Relaxed structures from a DFT study of antisite disorder in CuAl (C2/m); long-range order parameter 0.90, where 1 is ordered and 0 random

They can include metastable forms, forms that only their symmetry keeps from distorting, and reference structures, such as a clean host or a free molecule. Many lattices were held, and may come from another functional. Learned potentials proposed many of the starting structures, and made any amorphous part.

A periodic cell (100 Al and 100 Cu atoms), relaxed in PBEsol with the lattice free:
200
Lattice="-1.8296 6.1025 11.2278 3.912 12.2176 -5.6139 -14.0491 2.034 -5.6445" pbc="T T T"
Al -10.052 14.29 -8.703
Cu -10.067 10.174 -8.64
Al -6.115 14.245 -8.438
Al -8.198 12.128 -8.283
Cu -11.86 6.065 -6.984
Cu -4.245 10.169 -6.977
Cu -10.211 16.338 -7.01
Cu -10.248 8.047 -6.939
Cu -11.838 10.176 -6.924
Cu -5.866 12.222 -6.938
Cu -10.228 12.279 -6.949
Cu -4.226 14.264 -6.95
Al -9.345 10.131 -6.074
Al -12.646 8.051 -5.791
Al -9.454 14.35 -5.782
Cu -8.049 12.225 -5.656
Al -3.51 12.164 -5.7
Al -12.587 4.057 -5.609
Al -9.498 6.084 -5.649
Cu -8.058 8.115 -5.644
Al -3.536 8.161 -5.648
Al -6.595 10.196 -5.605
Cu -2.076 10.166 -5.638
Al -0.642 12.211 -5.574
Cu -2.119 14.249 -5.568
Al -6.683 14.262 -5.643
Cu -10.252 4.06 -4.357
Cu -10.259 8.202 -4.368
Al -11.864 10.157 -4.382
Al -10.152 12.206 -4.418
Cu -10.244 16.272 -4.351
Cu -11.879 2.032 -4.319
Cu -11.887 6.127 -4.319
Cu -4.278 6.145 -4.324
Cu -5.94 8.158 -4.327
Cu -4.291 10.203 -4.314
Cu 0.104 10.182 -4.276
Cu 1.723 12.201 -4.323
Cu -5.883 12.264 -4.301
Cu -11.845 14.175 -4.299
Al -4.272 14.292 -4.281
Al -8.002 4.044 -3.078
Al -2.019 6.053 -3.095
Al -2.03 10.253 -3.087
Al -7.981 8.086 -3.027
Cu -8 12.229 -2.965
Al -7.987 16.309 -3.041
Al 2.131 10.107 -2.944
Al -1.948 14.247 -2.936
Al -4.037 4.055 -2.812
Al -10.013 6.106 -2.836
Al -4.171 8.171 -2.803
Al -9.812 10.173 -2.835
Al 1.935 14.248 -2.799
Al -9.935 14.264 -2.822
Al -6.077 2.035 -2.661
Al 0.023 8.164 -2.66
Al -12.021 4.082 -2.615
Al -6.059 6.056 -2.6
Al -12.02 8.077 -2.562
Al -6.189 10.261 -2.636
Al -4.182 12.154 -2.609
Al -0.041 12.167 -2.575
Al -12.02 16.268 -2.603
Al -12.04 12.257 -2.518
Al -6.188 14.195 -2.526
Cu -8.145 6.129 -1.355
Cu -3.837 2.033 -1.254
Cu -9.763 4.077 -1.312
Cu -2.164 4.083 -1.324
Cu -3.762 6.129 -1.298
Cu -9.78 8.134 -1.288
Al -2.147 8.135 -1.28
Cu -3.749 10.113 -1.264
Cu -9.784 12.209 -1.286
Cu -2.151 12.196 -1.328
Cu 2.222 12.241 -1.323
Cu -3.817 14.242 -1.339
Cu -2.159 16.246 -1.338
Cu -9.781 16.294 -1.311
Cu -8.126 18.326 -1.347
Cu -8.147 10.141 -1.225
Cu -8.202 14.278 -1.24
Al 1.356 10.242 -0.187
Al -7.415 4.147 -0.062
Al -7.331 12.22 -0.118
Al -4.517 16.284 -0.092
Al -1.455 2.019 0.001
Cu 0.001 4.007 -0.001
Cu -11.956 4.123 -0.026
Al -4.555 4.069 0.03
Al -13.418 6.118 -0.047
Al -10.507 6.114 0.038
Cu -5.98 6.116 -0.017
Cu -11.973 8.148 -0.001
Al -7.444 8.135 0.036
Cu 0.014 8.13 -0.011
Al -13.421 10.177 -0.033
Al -10.525 10.176 0.013
Cu -5.975 10.174 -0.02
Cu -11.983 12.207 0.004
Cu -4.528 12.214 -0.018
Cu 0.022 12.27 0.002
Al -1.466 14.248 -0.024
Al 1.475 14.245 0.048
Al -10.548 14.253 0.028
Cu -5.981 14.272 0.005
Cu -11.966 16.284 -0.028
Al -7.41 16.298 -0.032
Cu 0.006 16.275 0.006
Al -10.528 18.318 0.006
Cu -5.959 18.304 -0.015
Al -1.395 6.017 0.101
Al -4.627 8.143 0.073
Al -1.41 10.261 0.1
Cu -3.84 2.023 1.338
Cu -9.811 4.029 1.309
Cu -2.213 4.044 1.307
Cu -8.195 6.117 1.298
Cu -3.84 6.096 1.332
Cu -14.158 8.136 1.28
Cu -9.8 8.145 1.33
Cu -2.164 8.135 1.269
Cu -8.17 10.188 1.322
Cu -3.822 10.183 1.305
Cu -9.803 12.214 1.297
Cu -2.193 12.241 1.293
Cu -8.182 14.237 1.293
Cu -3.823 14.261 1.282
Cu -9.793 16.29 1.272
Cu -2.197 16.275 1.295
Cu -8.171 18.34 1.265
Al -5.915 14.253 2.548
Al -5.912 18.34 2.542
Al 0.058 4.078 2.57
Al -5.976 6.008 2.568
Al -11.872 8.104 2.587
Al -5.918 10.176 2.562
Al -11.872 12.177 2.571
Al 0.063 12.217 2.561
Al 0.061 16.276 2.576
Al 0.017 8.145 2.659
Al -13.748 14.32 2.651
Cu -7.953 4.089 2.804
Al -13.907 6.1 2.79
Al -13.917 10.155 2.774
Al -7.954 12.23 2.787
Al -1.988 14.258 2.801
Al -7.937 16.292 2.769
Al -2.004 6.104 2.853
Al -8.035 8.13 2.935
Al -4.023 8.126 2.899
Al -2.026 10.179 2.851
Al -4.025 12.228 2.928
Al -3.978 4.073 3.045
Al -9.969 10.181 3.022
Al -10.045 14.353 2.962
Al -3.995 16.293 2.987
Al -9.91 5.986 3.053
Cu -6.068 12.256 4.248
Cu -0.081 14.248 4.233
Cu -1.712 4.051 4.319
Cu -7.674 6.107 4.328
Cu -0.086 6.115 4.283
Cu -13.673 8.13 4.303
Cu -6.03 8.142 4.282
Cu -12.053 10.151 4.267
Cu -7.693 10.196 4.298
Cu -0.113 10.163 4.284
Cu -1.723 12.238 4.294
Cu -7.717 14.256 4.28
Cu -1.716 16.294 4.317
Cu -0.092 18.325 4.285
Cu -1.777 8.139 4.362
Al 0.643 12.21 5.514
Al 0.655 16.283 5.509
Al -5.436 6.027 5.569
Al -11.215 8.135 5.56
Cu -8.423 8.145 5.571
Al -3.916 8.149 5.626
Cu -9.876 10.19 5.586
Al -5.45 10.262 5.566
Al -8.435 12.203 5.618
Cu -3.91 12.226 5.572
Al -2.461 14.255 5.622
Al -2.394 6.022 5.673
Al -2.384 10.268 5.673
Cu -0.115 14.251 6.796
Cu -7.73 6.11 6.92
Cu -6.062 8.144 6.879
Cu -7.728 10.164 6.928
Cu -0.103 10.184 6.931
Cu -1.738 4.031 6.977
Cu -1.791 8.139 6.967
Cu -1.719 12.246 6.969
Al -3.821 8.145 8.344
Al -5.872 6.12 8.411
Al -1.899 6.075 8.656
Al -1.88 10.219 8.652
Cu -1.827 6.1 11.221

A periodic cell (100 Al and 100 Cu atoms), relaxed in PBEsol with the lattice free:
200
Lattice="9.8869 -6.0966 -5.6084 -3.9003 -12.2049 5.6419 -10.1272 -2.0154 -11.2831" pbc="T T T"
Al -0.247 -7.987 -14.348
Al -2.205 -10.162 -14.049
Cu -2.203 -6.105 -14.043
Al -4.159 -8.01 -13.807
Cu -0.307 -10.129 -12.586
Cu -0.294 -6.057 -12.607
Cu -6.287 -4.04 -12.612
Cu -1.951 -12.211 -12.547
Cu -1.936 -8.148 -12.549
Al 0.372 -12.191 -11.399
Al 3.382 -8.048 -11.376
Al -5.53 -6.145 -11.394
Cu -4.154 -16.317 -11.257
Al -2.946 -14.223 -11.298
Cu -4.121 -8.138 -11.255
Al 0.314 -8.029 -11.297
Al -2.659 -6.089 -11.349
Al -8.735 -4.051 -11.348
Cu -4.144 -12.125 -11.25
Al -2.676 -10.159 -11.206
Al -5.603 -10.146 -11.175
Al 1.849 -10.115 -11.211
Cu -4.149 -4.052 -11.246
Cu -5.566 -14.186 -11.133
Al -0.416 -14.254 -10.057
Cu -6.356 -12.166 -9.967
Cu -7.965 -10.14 -9.963
Cu -6.347 -8.084 -9.999
Cu -7.934 -6.03 -9.965
Al -6.295 -3.99 -10.017
Cu -6.337 -16.262 -9.918
Cu -1.981 -16.221 -9.917
Cu -7.943 -14.209 -9.949
Cu -1.976 -12.236 -9.909
Cu -0.307 -10.161 -9.949
Cu -1.984 -8.114 -9.904
Cu -0.346 -6.062 -9.936
Al -4.093 -16.393 -8.679
Al -4.124 -12.056 -8.703
Al -10.072 -10.173 -8.73
Al -4.128 -8.225 -8.698
Al -10.038 -6.113 -8.708
Al 1.93 -14.255 -8.587
Al 1.971 -5.934 -8.645
Al -4.017 -4.024 -8.602
Al -6.005 -14.21 -8.54
Al 1.935 -10.182 -8.499
Cu -6.098 -10.142 -8.453
Al -0.062 -8.115 -8.46
Al -0.162 -16.303 -8.373
Al -0.129 -12.157 -8.393
Al -6.121 -6.136 -8.42
Al -0.15 -4.051 -8.426
Al 3.757 -8.095 -8.309
Al -8.195 -3.959 -8.315
Al -2.058 -18.416 -8.186
Al -8.058 -16.311 -8.184
Al -2.223 -14.224 -8.158
Al -8.054 -12.1 -8.226
Al -2.115 -10.122 -8.197
Al -8.048 -8.248 -8.229
Al -2.157 -6.135 -8.24
Cu 1.752 -16.249 -6.95
Cu -11.823 -14.216 -6.96
Cu -10.196 -12.191 -7.044
Cu -4.218 -10.156 -6.958
Cu -10.173 -8.148 -7.031
Cu -4.227 -6.088 -6.983
Cu 7.703 -6.105 -6.958
Cu -5.912 -4.074 -6.972
Cu -4.22 -2.029 -6.979
Cu 0.162 -18.244 -6.898
Cu -5.838 -16.237 -6.937
Cu -4.262 -14.225 -6.92
Cu 0.087 -14.228 -6.918
Cu -5.834 -12.206 -6.947
Cu 1.748 -12.21 -6.923
Cu -11.834 -10.143 -6.921
Cu 0.111 -10.144 -6.863
Cu -5.835 -8.137 -6.924
Cu 1.76 -8.122 -6.926
Cu 0.121 -6.096 -6.938
Cu 1.729 -4.056 -6.937
Al 6.086 -8.104 -6.834
Al -9.434 -10.241 -5.776
Al -9.432 -14.135 -5.741
Cu -8.008 -12.188 -5.652
Al -3.519 -12.187 -5.672
Al -6.568 -10.168 -5.726
Al -3.512 -8.123 -5.67
Al 2.457 -6.082 -5.664
Al -3.521 -4.054 -5.673
Cu -2.06 -18.284 -5.607
Al -3.508 -16.254 -5.647
Al -6.575 -14.225 -5.626
Cu -2.08 -14.219 -5.6
Al 2.46 -14.236 -5.59
Al -12.565 -12.193 -5.62
Al -0.64 -12.177 -5.571
Cu 3.893 -12.227 -5.598
Al 2.452 -10.172 -5.59
Cu -2.072 -10.147 -5.613
Cu -8.073 -8.14 -5.607
Al -0.63 -8.108 -5.593
Cu 3.921 -8.131 -5.618
Al 8.522 -8.135 -5.569
Al -6.534 -6.168 -5.608
Cu -2.072 -6.087 -5.637
Al -0.621 -4.056 -5.61
Al -0.631 -16.255 -5.469
Al 5.301 -10.239 -5.476
Al 5.283 -6.016 -5.435
Cu 1.716 -16.254 -4.354
Cu -10.247 -12.184 -4.383
Cu 0.107 -18.331 -4.317
Cu -5.888 -16.27 -4.311
Cu -11.871 -14.241 -4.339
Cu -4.245 -14.23 -4.313
Cu 0.092 -14.179 -4.346
Cu -5.892 -12.186 -4.298
Cu 1.721 -12.205 -4.274
Cu 6.07 -12.231 -4.255
Cu -4.269 -10.16 -4.346
Cu 7.697 -10.171 -4.309
Cu 0.086 -10.145 -4.265
Cu -5.908 -8.172 -4.289
Cu 6.052 -8.151 -4.257
Cu 1.72 -8.121 -4.317
Cu 7.657 -6.159 -4.31
Cu -4.266 -6.103 -4.348
Cu 0.085 -6.084 -4.286
Cu -5.933 -4.055 -4.311
Cu 1.713 -4.06 -4.33
Cu -4.244 -2.021 -4.32
Al -8.032 -12.288 -3.078
Al 3.966 -4.067 -3.062
Al -1.981 -1.997 -3.12
Al 3.949 -16.279 -3.039
Al -1.924 -14.351 -3.002
Al 3.976 -12.146 -3.018
Al -2.014 -10.146 -3.035
Al 3.995 -8.138 -2.978
Al -2.01 -6.108 -3.045
Al -4.03 -4.097 -2.857
Cu -10.004 -14.216 -2.826
Al -3.987 -12.199 -2.842
Al 1.954 -10.156 -2.773
Al -4.034 -8.138 -2.819
Al 1.962 -6.099 -2.811
Al 1.823 -18.146 -2.725
Al 1.741 -14.328 -2.699
Cu -0.071 -16.255 -2.648
Al -6.032 -14.191 -2.595
Al 5.958 -14.236 -2.603
Al -0.096 -12.168 -2.587
Al -6.057 -10.215 -2.605
Al -0.063 -8.121 -2.58
Al -6.046 -6.126 -2.588
Al -0.069 -4.054 -2.59
Al 5.923 -10.184 -2.522
Cu -3.784 -14.218 -1.316
Cu -2.162 -12.195 -1.327
Cu 2.178 -12.233 -1.293
Cu -3.79 -10.164 -1.292
Cu 3.821 -10.183 -1.273
Cu -2.16 -8.12 -1.348
Cu 2.197 -8.131 -1.277
Cu -3.796 -6.086 -1.291
Cu 3.834 -6.139 -1.333
Cu 2.205 -4.069 -1.304
Cu -2.182 -4.017 -1.343
Cu 2.284 -16.225 -1.165
Al 3.82 -14.148 -1.143
Cu -0.008 -16.244 -0.018
Cu -5.97 -14.229 -0.02
Al -1.461 -14.227 -0.046
Al -7.416 -12.197 -0.025
Al -4.527 -12.199 0.016
Cu -0.007 -12.179 0.006
Cu -5.974 -10.17 -0.011
Al -1.441 -10.16 -0.04
Al 1.464 -10.169 0.05
Al -4.536 -8.14 0.014
Cu 0.005 -8.132 -0.009
Al -1.445 -6.093 -0.048
Al 1.455 -6.096 0.041
Cu 0.005 -4.089 -0.006
Al 1.347 -14.222 0.179
Al 4.572 -16.34 0.253
Cu -3.794 -14.23 1.319
Cu -2.185 -12.194 1.295
Cu -3.829 -10.168 1.346
Cu -2.183 -8.136 1.257
Cu 2.168 -16.239 1.39
Al 0.112 -12.199 2.584
Al -1.918 -14.228 2.795
Al -1.946 -10.165 2.801
Al -1.933 -6.116 2.802
Al -3.965 -12.193 3.044
Cu -3.893 -12.213 5.616

A periodic cell (100 Al and 100 Cu atoms), relaxed in PBEsol with the lattice free:
200
Lattice="8.0678 8.1711 5.614 7.8414 -0.0043 -11.2043 -8.067 12.2504 -5.6056" pbc="T T T"
Al -0.158 12.243 -14.23
Al 3.823 16.284 -13.972
Al 3.79 12.271 -13.949
Al 1.789 14.291 -13.767
Al 1.752 10.184 -13.692
Cu 5.676 4.038 -12.56
Cu 5.714 8.188 -12.563
Cu 4.063 6.124 -12.464
Cu -0.338 10.206 -12.502
Cu 4.068 10.195 -12.492
Cu -1.945 12.245 -12.499
Cu 5.672 12.268 -12.513
Cu 4.053 14.298 -12.471
Cu 5.694 16.336 -12.53
Al 6.42 6.043 -11.361
Al 6.654 10.303 -11.382
Al 3.174 8.17 -11.258
Al 6.363 2.025 -11.238
Cu 1.84 6.137 -11.21
Cu 7.828 8.147 -11.207
Al 0.367 8.166 -11.192
Cu 1.834 10.224 -11.155
Al 0.403 12.25 -11.224
Cu 1.851 14.288 -11.199
Al 6.408 14.297 -11.234
Al 6.371 18.37 -11.208
Al 3.302 12.244 -11.147
Al 3.292 16.33 -11.149
Al 5.648 8.201 -10.069
Cu 5.64 4.088 -9.957
Cu 4.021 6.152 -9.905
Cu -0.345 10.201 -9.874
Cu 4.015 10.178 -9.878
Cu -1.975 12.245 -9.884
Cu 5.654 12.226 -9.942
Cu -0.324 14.293 -9.924
Cu 4.007 14.29 -9.859
Cu 5.643 16.328 -9.913
Cu 4.003 18.37 -9.861
Al 1.907 6.097 -8.651
Al -4.094 12.195 -8.689
Al 7.907 12.262 -8.655
Al 7.899 4.061 -8.637
Al 7.939 8.176 -8.579
Al 1.917 10.23 -8.586
Al 1.912 14.315 -8.611
Al 7.899 16.332 -8.611
Al 5.863 2.035 -8.415
Al 5.85 6.087 -8.383
Al 5.868 10.25 -8.368
Al -0.121 12.248 -8.371
Al 5.89 14.292 -8.404
Al 5.873 18.372 -8.385
Al 3.822 4.059 -8.284
Al -0.188 8.158 -8.286
Al 3.781 8.153 -8.265
Al 11.831 8.22 -8.344
Al 11.761 12.25 -8.269
Al -0.171 16.339 -8.287
Al -2.14 10.197 -8.172
Al 9.802 10.223 -8.246
Al 3.867 12.279 -8.174
Al -2.093 14.271 -8.241
Al 9.845 14.301 -8.161
Al 3.857 16.329 -8.16
Al 9.811 6.103 -8.097
Cu 1.774 4.044 -6.966
Cu 7.756 2.035 -6.941
Cu 6.121 4.048 -6.902
Cu 0.137 6.097 -6.901
Cu 7.723 6.129 -6.91
Cu 12.096 6.125 -6.88
Cu 1.78 8.174 -6.887
Cu 6.056 8.165 -6.89
Cu 13.748 8.155 -6.93
Cu -4.228 10.219 -6.94
Cu 0.122 10.226 -6.881
Cu 7.752 10.207 -6.924
Cu 12.106 10.202 -6.856
Cu -5.838 12.279 -6.879
Cu 1.774 12.275 -6.928
Cu 6.144 12.287 -6.871
Cu 0.142 14.271 -6.873
Cu 7.752 14.298 -6.914
Cu 1.767 16.331 -6.903
Cu 6.116 16.339 -6.868
Al -3.315 8.077 -5.791
Al 2.485 2.031 -5.651
Cu -0.611 8.128 -5.657
Cu -0.606 16.363 -5.663
Al 5.368 2.027 -5.586
Cu 3.927 4.07 -5.646
Al 8.468 4.08 -5.607
Al 2.39 6.046 -5.641
Cu 9.901 6.119 -5.559
Al 3.916 8.166 -5.568
Al 8.461 8.165 -5.612
Cu 15.898 8.16 -5.589
Cu -2.061 10.181 -5.574
Cu 9.912 10.182 -5.63
Al 2.4 10.29 -5.56
Al 5.442 10.292 -5.553
Al -3.38 12.23 -5.609
Cu 3.92 12.262 -5.585
Al 8.574 12.252 -5.637
Cu 11.351 12.253 -5.606
Cu -2.043 14.249 -5.645
Al 2.476 14.3 -5.581
Al 5.369 14.303 -5.555
Cu 3.928 16.335 -5.593
Al 2.474 18.375 -5.631
Al 5.439 6.037 -5.544
Al 11.35 8.164 -5.534
Al 5.365 18.375 -5.549
Al -0.569 12.235 -5.437
Al -4.281 10.148 -4.402
Cu 6.101 4.042 -4.258
Cu 1.723 4.052 -4.319
Cu 0.098 6.121 -4.291
Cu 7.72 6.114 -4.275
Cu 1.783 8.178 -4.283
Cu 6.036 8.165 -4.258
Cu 13.709 8.16 -4.303
Cu 0.131 10.122 -4.337
Cu 7.717 10.212 -4.318
Cu 12.078 10.217 -4.289
Cu -5.888 12.198 -4.266
Cu 1.724 12.266 -4.277
Cu -4.249 14.291 -4.315
Cu 7.721 14.299 -4.29
Cu 0.109 14.367 -4.337
Cu 1.728 16.342 -4.317
Cu 6.085 16.34 -4.25
Cu 0.085 18.376 -4.29
Cu 6.074 12.287 -4.243
Al 3.986 4.144 -3.085
Al -2.031 6.076 -3.072
Al 9.98 10.202 -3.06
Al 9.983 6.108 -2.993
Al -1.869 10.345 -2.981
Al 3.946 12.243 -3.009
Al -1.913 14.185 -3.001
Al 3.963 16.299 -3.042
Al 3.981 8.216 -2.883
Al 1.87 2.03 -2.823
Al 1.972 6.138 -2.811
Al -3.996 8.107 -2.798
Al 7.951 8.171 -2.797
Al 7.959 12.248 -2.806
Al 1.95 18.37 -2.81
Al -0.109 8.106 -2.687
Al 1.821 14.24 -2.719
Al -0.099 16.339 -2.655
Al -0.068 4.104 -2.587
Al 5.931 6.143 -2.558
Al 11.919 8.176 -2.581
Al 5.914 10.246 -2.565
Al 1.673 10.292 -2.553
Cu -0.081 12.286 -2.636
Al 5.916 14.269 -2.559
Cu 2.238 4.055 -1.27
Cu 3.847 6.091 -1.311
Cu 8.197 6.158 -1.273
Cu 2.172 8.165 -1.254
Cu 9.834 8.172 -1.332
Cu 8.193 10.211 -1.298
Cu 3.797 10.253 -1.333
Cu 3.811 14.29 -1.347
Cu 2.206 16.345 -1.273
Al 3.82 2.073 -1.241
Cu 2.226 12.283 -1.213
Al 4.575 8.276 -0.089
Cu 0.008 4.044 -0.01
Al 4.876 4.104 0.03
Al 1.34 6.114 -0.043
Cu 5.99 6.233 0.032
Al 7.454 8.192 0.027
Cu 11.991 8.164 -0.011
Cu 6 10.254 0.005
Al 7.462 12.248 0.022
Cu 0.037 12.342 -0.019
Al 4.523 12.26 0.008
Cu 6.017 14.214 -0.003
Cu -0.005 16.333 -0.005
Al 1.337 18.376 -0.043
Al 1.363 2.023 0.123
Cu 1.453 10.22 0.053
Al 1.466 14.324 0.078
Al 3.762 6.143 1.208
Cu 2.176 4.113 1.342
Cu 2.162 8.134 1.327
Cu 9.785 8.165 1.277
Cu 3.785 10.223 1.289
Cu 8.121 10.21 1.325
Cu 2.172 12.264 1.339
Cu 3.795 14.314 1.279
Cu 2.165 16.385 1.359
Al 6.105 6.128 2.636
Al 6.034 10.23 2.587
Al 7.999 8.161 3.027
